Relaxed point defects in LaMoO4Cl (P21/c)

Each is one defect in a periodic cell, named by the atoms that it adds and removes. Nearby atoms may have rearranged, and its site needn't be the most stable one. Unless it was free, the lattice is the bulk crystal's, which may come from another functional.

F in place of one O atom (Cl8FLa8Mo8O31, charge +1), loosely relaxed in r2SCAN:
56
Lattice="-0.0056 5.8654 -7.984 0.0056 5.8654 7.984 9.6409 5.8654 0.0132" pbc="T T T"
La 2.009 7.704 -7.001
O 2.616 5.952 -5.23
O 5.134 10.168 -5.031
La 7.652 10.565 -4.988
Cl 9.422 13.13 -5.012
O 2.553 8.703 -4.766
Mo 3.431 10.266 -4.806
O 7.071 8.869 -3.247
O 3.366 4.756 -3.072
Cl 0.257 4.441 -3.008
La 1.982 7.005 -3.041
O 4.479 7.38 -3.007
O 3.32 10.636 -2.986
O 7.011 11.616 -2.788
Mo 6.202 7.377 -2.719
Mo 6.193 13.229 -2.722
Mo 3.459 4.443 -1.333
O 2.627 8.693 -1.264
O 2.643 2.849 -1.187
Cl 9.439 7.421 -1.007
O 6.33 7.74 -0.989
La 7.669 9.971 -0.978
Mo 3.427 10.281 -1.049
O 5.147 10.352 -1.006
Cl 9.431 13.232 -1.04
O 6.318 13.583 -0.993
O 5.145 4.446 -0.943
O 2.575 5.908 -0.8
O 2.558 11.817 -0.786
O 7.086 5.812 0.752
O 7.071 11.669 0.755
La 1.993 7.556 0.949
O 3.297 9.885 0.917
Cl 0.243 4.372 1.001
O 4.481 7.331 0.972
Cl 0.236 10.169 0.981
O 4.48 13.153 0.987
F 3.264 3.993 1.089
O 7.026 8.906 1.217
O 7.022 14.769 1.211
Mo 6.201 7.298 1.271
Mo 6.2 13.161 1.28
O 2.645 5.94 2.743
Mo 3.437 10.223 2.713
O 5.148 10.209 2.941
O 6.31 6.925 3.001
La 7.653 10.58 3.018
O 6.33 12.804 3.01
Cl 9.452 13.137 2.983
O 2.582 8.726 3.192
O 7.068 8.854 4.739
Cl 0.243 4.477 4.992
La 1.988 7.085 4.985
O 4.471 7.363 4.975
O 7.011 11.62 5.211
La 7.633 9.958 7.012

F in place of one O atom (Cl8FLa8Mo8O31, charge -1), loosely relaxed in r2SCAN:
56
Lattice="-0.0056 5.8654 -7.984 0.0056 5.8654 7.984 9.6409 5.8654 0.0132" pbc="T T T"
La 2.04 7.579 -7.011
O 2.559 5.985 -5.196
O 5.198 10.159 -5.047
La 7.645 10.553 -4.984
Cl 9.371 13.132 -5.022
O 2.523 8.678 -4.807
Mo 3.471 10.251 -4.809
O 7.096 8.856 -3.234
O 3.385 4.755 -3.067
Cl 0.241 4.474 -3.007
La 2.004 7.138 -3.032
O 4.507 7.378 -3.004
O 3.385 10.54 -2.996
O 7.043 11.616 -2.802
Mo 6.223 7.368 -2.711
Mo 6.215 13.218 -2.721
Mo 3.459 4.44 -1.319
O 2.642 2.849 -1.21
O 2.55 8.656 -1.192
O 5.171 4.447 -0.959
Cl 9.406 7.428 -1.045
O 6.344 7.705 -0.98
La 7.673 9.969 -0.982
Mo 3.499 10.282 -1.005
O 5.242 10.32 -1.032
Cl 9.382 13.23 -1.012
O 6.318 13.564 -0.988
O 2.489 11.855 -0.871
O 2.565 5.891 -0.784
O 7.094 5.801 0.76
O 7.1 11.665 0.769
O 3.387 10.023 0.938
F 3.298 3.95 1.048
Cl 0.228 4.331 0.993
O 4.508 7.329 0.965
La 2.039 7.628 0.957
Cl 0.216 10.204 0.98
O 4.511 13.115 0.973
O 7.05 8.896 1.205
O 7.043 14.759 1.195
Mo 6.22 7.295 1.274
Mo 6.221 13.15 1.283
O 2.608 5.928 2.764
Mo 3.485 10.253 2.776
O 6.319 6.934 3.006
O 5.222 10.192 2.966
La 7.658 10.561 3.011
O 6.337 12.814 3.016
Cl 9.41 13.115 2.978
O 2.541 8.71 3.136
O 7.091 8.847 4.757
Cl 0.224 4.433 4.984
La 2.046 7.036 4.961
O 4.504 7.363 4.951
O 7.029 11.609 5.204
La 7.635 9.949 7.01

F in place of one O atom (Cl8FLa8Mo8O31, atomic moments summing to 0.9 μB), loosely relaxed in r2SCAN:
56
Lattice="-0.0056 5.8654 -7.984 0.0056 5.8654 7.984 9.6409 5.8654 0.0132" pbc="T T T"
La 2.03 7.617 -7.022
O 2.585 5.982 -5.186
O 5.153 10.172 -5.086
La 7.642 10.571 -4.999
Cl 9.401 13.146 -5.014
O 2.563 8.7 -4.827
Mo 3.45 10.263 -4.762
O 7.076 8.867 -3.25
Cl 0.233 4.467 -3.013
O 3.35 4.75 -3.036
La 2 7.062 -3.031
O 4.487 7.39 -3.019
O 3.369 10.578 -2.993
O 7.025 11.618 -2.806
Mo 6.206 7.378 -2.722
Mo 6.202 13.226 -2.724
Mo 3.438 4.434 -1.273
O 2.619 2.837 -1.222
O 2.579 8.692 -1.216
O 5.145 4.44 -0.956
Cl 9.406 7.417 -1.034
O 6.322 7.734 -0.992
La 7.669 9.974 -0.984
O 5.205 10.372 -1.006
Cl 9.405 13.24 -1.025
O 6.318 13.573 -0.994
Mo 3.478 10.265 -0.917
O 2.528 11.845 -0.852
O 2.562 5.917 -0.783
O 7.081 5.814 0.742
O 7.091 11.67 0.762
F 3.266 3.97 0.975
Cl 0.227 4.34 0.99
O 4.484 7.339 0.965
La 2.008 7.606 0.959
O 3.345 9.965 0.978
Cl 0.226 10.202 0.983
O 4.5 13.13 0.972
O 7.022 8.908 1.207
O 7.038 14.766 1.196
Mo 6.202 7.301 1.266
Mo 6.214 13.157 1.278
O 2.64 5.915 2.736
Mo 3.458 10.236 2.832
O 6.313 6.932 2.995
O 5.185 10.212 2.987
La 7.66 10.57 3.01
O 6.334 12.813 3.011
Cl 9.429 13.112 2.979
O 2.536 8.706 3.181
O 7.076 8.855 4.746
Cl 0.238 4.448 4.974
La 2.009 7.044 4.987
O 4.488 7.361 4.952
O 7.013 11.62 5.207
La 7.636 9.954 7.006
